Relaxed structures: amorphous Ge27Sb25Te48

A learned potential made each cell by melting and quenching, and set its density. DFT then relaxed only the atoms.

A cell of the glass (Ge22Sb20Te39), relaxed in r2SCAN-D3:
81
Lattice="13.7395 0 0 0 13.7395 0 0 0 13.7395" pbc="T T T"
Sb 8.293 2.84 0.093
Te 10.767 0.124 0.155
Ge 2.589 11.078 0.202
Ge 12.473 10.715 0.371
Te 0.419 4.731 0.754
Sb 2.522 8.437 0.824
Te 13.333 8.223 0.903
Sb 7.947 11.982 1.046
Te 4.419 12.739 1.049
Ge 0.837 2.243 1.418
Te 0.588 12.219 1.469
Ge 10.299 10.688 1.642
Te 9.498 8.196 1.672
Sb 6.942 9.381 1.923
Ge 6.157 2.963 1.967
Ge 2.832 5.295 2.013
Te 10.417 4.474 2.207
Te 6.261 5.672 2.303
Te 3.051 2.629 2.833
Te 12.801 1.407 3.132
Te 3.266 9.738 3.201
Sb 9.67 0.059 4.025
Sb 12.631 4.217 3.965
Te 11.158 11.264 4.121
Ge 0.347 8.526 4.199
Te 7.212 2.277 4.363
Ge 9.097 4.098 4.42
Sb 6.955 12.837 4.448
Ge 4.249 7.565 4.604
Sb 7.703 6.347 4.687
Te 1.875 6.272 4.816
Te 7.118 9.958 4.767
Te 11.756 7.159 4.933
Te 2.718 12.983 5.203
Ge 9.736 9.557 5.771
Ge 13.394 0.222 5.93
Sb 3.498 1.811 5.887
Sb 10.932 3.622 6.252
Te 5.788 5.057 6.27
Te 0.451 10.121 6.516
Sb 10.625 0.788 6.632
Te 0.796 2.738 6.586
Te 4.162 9.035 6.974
Te 6.872 13.586 7.188
Ge 11.381 7.451 7.562
Ge 9.232 6.104 7.705
Sb 1.646 7.667 7.793
Te 9.978 11.357 7.921
Ge 2.697 12.306 7.859
Ge 5.429 6.955 8.023
Ge 7.18 10.983 8.01
Ge 12.145 9.726 8.488
Te 13.039 5.727 8.715
Te 0.165 13.196 8.7
Te 3.817 1.1 8.787
Ge 1.291 1.775 9.069
Te 7.639 7.778 9.138
Te 3.488 5.504 9.18
Ge 7.75 1.509 9.899
Ge 9.612 4.765 9.866
Te 6.987 4.177 10.05
Te 10.426 2.195 10.192
Ge 4.446 9.872 10.377
Te 1.312 8.84 10.456
Te 6.452 11.733 10.601
Te 0.786 3.191 11.183
Te 11.014 8.783 11.198
Sb 13.074 6.853 11.441
Te 2.604 11.746 11.363
Sb 12.583 11.16 11.47
Sb 10.109 12.648 11.468
Sb 3.019 6.428 11.856
Te 10.236 5.758 12.217
Sb 8.309 10.456 12.32
Te 7.067 0.842 12.384
Te 5.171 8.253 12.419
Sb 3.616 0.503 12.471
Sb 7.01 5.184 12.771
Sb 0.669 0.726 12.934
Ge 10.908 2.78 12.9
Te 4.329 4.169 13.175

A cell of the glass (Ge21Sb20Te38), relaxed in r2SCAN-D3:
79
Lattice="13.63 0 0 0 13.63 0 0 0 13.63" pbc="T T T"
Ge 4.406 13.023 0.042
Sb 7.054 2.133 0.138
Ge 2.391 9.71 0.089
Ge 9.668 2.943 0.209
Sb 7.626 12.752 0.197
Te 10.209 7.18 0.414
Ge 0.615 2.17 0.546
Te 11.103 10.842 0.557
Te 3.413 3.193 0.689
Sb 6.783 5.187 1.113
Ge 10.123 13.248 1.157
Sb 2.708 5.934 1.347
Sb 6.672 9.598 1.278
Te 13.148 4.501 1.402
Ge 5.115 7.242 1.868
Te 0.071 8.275 1.872
Ge 13.117 10.753 2.346
Ge 9.042 6.048 2.615
Te 3.388 9.695 2.611
Ge 1.462 12.456 2.604
Ge 7.571 1.84 2.787
Te 10.002 3.004 2.843
Sb 4.242 12.835 3.034
Te 0.135 1.099 3.139
Sb 3.374 2.073 3.624
Te 7.687 13.013 3.782
Te 8.075 8.39 3.926
Sb 10.635 13.518 3.887
Te 5.971 3.376 4.119
Te 11.297 10.723 4.23
Te 2.288 5.33 4.409
Ge 13.233 4.318 4.494
Sb 5.756 6.833 4.518
Te 11.956 6.779 4.737
Sb 1.086 7.975 4.753
Te 1.08 11.441 5.619
Te 4.078 8.623 5.959
Sb 3.874 12.289 6.15
Te 9.311 3.355 6.318
Ge 0.366 0.918 6.512
Te 3.347 1.39 6.531
Sb 9.561 6.567 6.598
Sb 7.371 10.308 6.835
Te 11.111 13.392 7.095
Te 13.538 3.619 7.269
Te 9.999 9.432 7.329
Te 7.139 13.142 7.344
Sb 6.57 3.792 7.644
Ge 13.063 11.665 7.698
Te 0.736 7.208 7.889
Te 3.423 4.462 8.052
Te 6.847 6.56 8.167
Sb 3.706 7.306 8.499
Sb 10.963 3.113 8.56
Ge 3.063 12.507 8.845
Ge 0.241 9.549 8.965
Sb 10.931 6.022 9.062
Te 0.609 13.542 9.174
Te 6.511 9.939 9.634
Te 2.567 10.185 10.01
Ge 6.707 12.658 9.962
Te 7.791 3.03 10.178
Ge 9.097 9.033 10.333
Te 9.933 11.64 10.301
Te 4.401 0.162 10.697
Ge 8.852 5.373 10.688
Te 0.385 3.187 10.983
Sb 3.209 3.967 11.046
Te 12.524 8.923 11.109
Ge 8.519 13.592 11.374
Sb 12.372 11.674 11.781
Te 2.843 6.575 11.898
Te 6.793 6.438 12.094
Sb 13.137 5.484 12.289
Ge 10.452 4.943 12.567
Te 4.959 10.463 12.748
Ge 8.216 8.614 12.841
Te 11.411 1.141 13.022
Te 1.613 12.427 13.486

A cell of the glass (Ge22Sb20Te39), relaxed in r2SCAN-D3:
81
Lattice="13.7395 0 0 0 13.7395 0 0 0 13.7395" pbc="T T T"
Sb 3.252 3.846 0.272
Te 13.43 1.126 0.44
Ge 5.777 8.403 0.411
Te 10.987 6.429 0.588
Sb 12.345 10.461 0.814
Te 9.478 2.432 0.984
Sb 6.425 12.177 1.133
Te 3.31 8.156 1.331
Ge 3.533 1.479 1.569
Te 1.173 4.982 1.712
Te 10.569 12.396 1.734
Ge 11.277 4.163 1.911
Te 0.933 11.629 1.981
Te 7.758 8.672 2.168
Te 6.09 1.073 2.322
Ge 13.431 2.843 2.42
Ge 8.392 11.319 2.738
Te 5.092 4.897 3.137
Sb 4.448 11.428 3.111
Ge 8.064 5.324 3.538
Te 0.026 8.07 3.52
Te 1.946 1.114 3.629
Ge 3.969 7.166 3.672
Te 11.926 1.241 4.118
Ge 10.97 7.681 4.327
Ge 0.243 10.611 4.26
Te 10.955 4.984 4.409
Sb 5.696 9.158 4.545
Sb 8.295 13.04 4.933
Sb 5.419 13.529 4.864
Te 7.716 3.016 5.031
Sb 0.772 4.433 5.119
Sb 3.432 3.068 5.221
Sb 1.842 7.084 5.494
Te 11.815 11.172 5.594
Te 7.761 6.91 5.677
Te 2.265 11.364 5.897
Sb 7.905 10.503 6.194
Ge 11.844 1.643 6.652
Te 11.665 7.697 6.91
Sb 3.987 9.252 6.976
Sb 9.039 1.276 7.183
Ge 7.413 4.592 7.222
Te 4.731 5.33 7.184
Ge 12.437 12.999 7.436
Te 2.457 1.649 7.588
Sb 13.452 3.561 7.712
Te 5.694 11.427 7.698
Te 6.198 1.52 7.902
Sb 10.965 5.153 7.902
Ge 0.864 11.832 8.223
Ge 3.389 3.755 8.851
Te 10.311 12.235 8.866
Te 0.418 9.45 9.165
Te 7.904 7.8 9.382
Te 1.569 5.464 9.693
Ge 9.459 1.756 9.879
Te 2.726 12.533 9.936
Ge 5.533 0.391 10.244
Te 11.672 6.642 10.273
Sb 5.861 6.057 10.469
Ge 11.513 10.234 10.455
Te 4.003 8.417 10.566
Sb 7.645 10.402 10.588
Te 11.915 2.166 10.731
Te 8.352 4.138 10.748
Te 4.558 2.86 11.03
Ge 1.579 10.485 11.411
Te 7.935 0.352 11.659
Ge 9.242 6.891 11.788
Ge 2.747 6.441 12.046
Te 12.919 11.854 12.134
Sb 1.728 2.07 12.176
Sb 5.293 10.3 12.298
Sb 12.878 5.305 12.483
Te 9.501 9.716 12.556
Te 0.512 7.76 12.722
Ge 7.359 2.855 12.921
Ge 11 0.876 12.991
Te 6.623 6.073 13.203
Te 3.205 13.638 13.244

A cell of the glass (Ge22Sb20Te38), relaxed in r2SCAN-D3:
80
Lattice="13.6754 0 0 0 13.6754 0 0 0 13.6754" pbc="T T T"
Te 8.379 5.26 0.028
Ge 9.9 12.713 0.489
Ge 4.593 13.351 0.6
Ge 4.288 7.217 0.667
Te 12.522 12.647 0.751
Sb 7.957 7.962 0.89
Te 6.014 11.251 1.644
Te 2.183 12.814 1.649
Te 7.092 1.757 1.677
Sb 11.107 2.303 1.816
Sb 2.069 2.528 1.959
Sb 1.23 5.314 2.015
Sb 6.796 4.59 2.246
Sb 10.961 5.158 2.314
Te 10.201 8.599 2.526
Ge 2.521 10.18 2.479
Te 9.102 12.457 3.023
Te 3.277 6.941 3.116
Te 13.558 9.47 3.299
Sb 13.376 1.96 3.613
Ge 9.104 1.473 3.687
Ge 3.69 3.282 4.094
Sb 13.159 4.768 4.196
Te 8.879 4.856 4.255
Te 6.146 8.324 4.304
Te 4.737 0.716 4.382
Ge 5.825 11.033 4.472
Sb 12.713 11.96 4.618
Te 3.159 10.778 5.019
Sb 9.209 8.412 5.153
Ge 6.935 1.66 5.616
Sb 10.123 11.294 5.669
Ge 2.488 13.585 5.694
Ge 13.564 8.553 5.867
Te 1.957 6.99 6.133
Te 1.893 3.007 6.162
Te 11.531 1.008 6.331
Te 6.024 4.099 6.701
Sb 11.295 4.064 6.685
Te 11.405 7.36 6.838
Ge 5.177 7.472 6.76
Sb 0.004 10.925 7.26
Te 7.289 13.278 7.267
Ge 3.779 3.729 7.836
Te 7.6 7.727 8.044
Te 4.422 9.834 7.996
Te 3.639 13.174 8.23
Te 11.102 11.038 8.434
Sb 9.684 0.513 8.522
Te 9.201 3.453 8.493
Ge 1.136 6.406 8.535
Sb 13.047 4.387 9.038
Ge 1.074 12.758 9.176
Ge 0.083 1.649 9.329
Ge 3.931 1.886 9.46
Te 3.605 5.915 9.459
Te 0.159 8.494 9.686
Sb 6.643 10.056 9.708
Ge 7.475 6.167 10.274
Te 10.019 7.22 10.601
Ge 2.6 9.124 10.726
Te 6.042 2.453 10.866
Sb 7.397 0.007 11.068
Te 2.021 1.948 11.245
Sb 10.919 4.267 11.193
Te 11.828 1.232 11.267
Te 1.598 11.568 11.613
Te 6.065 8.12 11.7
Te 4.993 12.075 11.662
Sb 1.882 5.077 11.908
Te 9.243 11.151 12.091
Ge 12.47 11.275 12.05
Ge 9.897 8.655 12.801
Te 1.929 7.813 13.088
Sb 8.959 1.374 13.155
Te 12.809 4.933 13.225
Te 12.479 8.78 13.321
Ge 13.096 1.906 13.638
Te 4.19 4.605 13.606
Ge 4.492 9.866 13.589

A cell of the glass (Ge21Sb20Te38), relaxed in r2SCAN-D3:
79
Lattice="13.63 0 0 0 13.63 0 0 0 13.63" pbc="T T T"
Ge 8.743 13.471 0.189
Ge 10.723 1.379 0.364
Te 7.134 3.896 0.655
Sb 9.818 11.06 0.71
Sb 11.315 8.201 0.847
Sb 2.9 12.195 0.927
Ge 2.155 3.963 1.126
Te 13.065 0.332 1.175
Ge 2.014 9.713 1.201
Te 3.685 6.036 1.496
Te 3.366 1.682 1.649
Te 7.454 9.791 1.87
Sb 7.031 6.595 2.048
Ge 7.161 0.261 2.067
Te 13.448 4.036 2.218
Ge 5.842 2.404 2.445
Sb 13.467 6.98 2.378
Te 13.464 10.216 2.548
Te 10.218 2.473 2.718
Sb 5.625 11.842 2.792
Te 9.662 6.42 3.042
Te 3.813 8.946 2.993
Ge 8.908 0.485 3.77
Te 10.451 11.892 3.88
Ge 8.486 10.197 4.42
Sb 4.685 3.808 4.606
Ge 0.663 3.296 4.761
Sb 1.528 8.844 4.756
Te 6.242 7.207 4.898
Te 12.607 0.777 5.106
Te 2.166 11.637 5.403
Te 3.786 1.299 5.511
Te 2.396 5.545 5.452
Te 6.459 11.486 5.474
Te 11.994 4.6 5.596
Sb 9.025 7.722 5.57
Sb 7.206 4.604 5.794
Te 12.05 8.827 5.943
Te 8.363 1.389 6.161
Ge 13.617 6.555 6.545
Ge 0.795 13.562 6.877
Te 3.566 8.355 7.034
Sb 11.058 2.244 7.069
Ge 3.137 10.862 7.747
Te 9.235 10.975 7.861
Ge 11.716 10.045 8.241
Ge 6.4 5.423 8.263
Te 6.914 7.961 8.329
Sb 4.426 1.603 8.385
Ge 13.022 12.112 8.526
Te 10.043 4.916 8.677
Te 5.13 12.305 8.806
Te 3.97 4.824 9.042
Te 1.684 1.682 9.107
Te 0.131 6.346 9.267
Ge 2.758 7.194 9.326
Te 1.32 10.667 9.602
Te 7.789 4.042 10.03
Sb 9.611 7.478 10.124
Ge 12.154 8.386 10.152
Te 11.925 1.785 10.304
Ge 9.404 11.971 10.298
Sb 11.89 12.713 10.902
Ge 3.728 12.684 11.131
Te 7.926 0.24 11.354
Sb 3.596 8.838 11.397
Te 4.681 1.545 11.676
Ge 2.053 1.719 11.759
Te 8.758 9.938 11.787
Ge 10.205 2.918 12.026
Te 5.909 7.391 11.988
Te 1.553 4.267 12.214
Sb 13.022 9.518 12.463
Te 11.833 4.894 12.636
Sb 0.924 12.929 12.59
Sb 4.83 4.846 12.67
Sb 9.558 6.486 12.866
Te 5.103 11.321 12.997
Sb 1.456 7.593 13.237

A cell of the glass (Ge22Sb20Te39), relaxed in r2SCAN-D3:
81
Lattice="13.7395 0 0 0 13.7395 0 0 0 13.7395" pbc="T T T"
Sb 6.517 6.897 0.034
Sb 2.837 0.571 0.236
Te 1.746 3.545 0.191
Te 5.688 10.632 0.327
Te 13.124 13.234 0.321
Sb 3.677 6.91 0.49
Ge 3.069 11.402 0.687
Ge 4.283 4.252 1.094
Te 9.064 9.089 1.251
Te 5.215 1.454 1.537
Te 9.428 5.151 1.789
Ge 11.195 7.366 1.758
Sb 8.888 2.06 2.146
Ge 6.254 12.624 2.17
Ge 6.831 5.552 2.398
Te 0.19 6.154 2.565
Te 13.265 10.045 2.599
Te 8.872 12.861 2.714
Te 11.629 1.862 2.927
Ge 12.778 12.79 3.069
Sb 0.818 3.464 3.188
Sb 2.606 10.911 3.468
Te 1.724 0.221 3.688
Te 6.8 7.802 4.033
Te 3.362 7.958 4.065
Sb 9.006 9.697 4.051
Te 3.43 4.149 4.162
Sb 4.356 1.436 4.44
Te 5.221 11.648 4.407
Te 7.6 2.825 4.609
Te 10.861 7.663 4.752
Ge 9.467 4.81 4.852
Sb 0.934 6.97 5.236
Ge 11.038 2.814 5.285
Sb 13.081 9.403 5.332
Te 13.618 3.361 6.057
Te 11.599 12.343 6.194
Ge 0.98 0.845 6.301
Sb 7.655 13.672 6.294
Ge 10.246 0.818 6.584
Ge 6.356 7.34 6.631
Te 5.753 4.856 7.019
Sb 4.094 8.785 6.982
Te 1.678 11.35 7.02
Te 7.73 10.957 7.25
Te 3.31 1.558 7.353
Te 9.248 4.776 7.719
Sb 11.947 5.936 7.711
Ge 13.54 13.051 7.957
Sb 2.689 6.548 8.142
Ge 8.42 7.246 8.063
Ge 3.876 12.678 8.052
Te 10.763 8.37 8.555
Te 6.76 1.054 8.749
Te 10.805 1.692 8.986
Ge 9.676 11.48 9.054
Te 0.629 8.254 9.23
Te 0.468 2.919 9.845
Ge 8.939 0.078 9.867
Sb 5.83 4.747 10.142
Ge 12.76 5.084 10.139
Te 4.468 9.289 10.219
Te 12.61 11.308 10.395
Te 2.521 13.126 10.415
Te 7.411 7.041 10.478
Ge 1.854 10.344 10.598
Sb 3.411 6.088 11.15
Te 8.476 10.295 11.229
Ge 2.505 3.524 11.336
Sb 5.84 11.476 11.304
Sb 4.207 1.393 11.514
Sb 10.465 4.764 11.492
Ge 0.274 6.752 11.547
Ge 11.878 1.002 12.032
Te 9.13 0.692 12.435
Te 11.402 7.363 12.381
Te 6.45 4.104 12.996
Sb 12 10.784 13.017
Te 1.712 9.512 13.202
Te 12.005 3.364 13.344
Ge 9.329 11.663 13.504
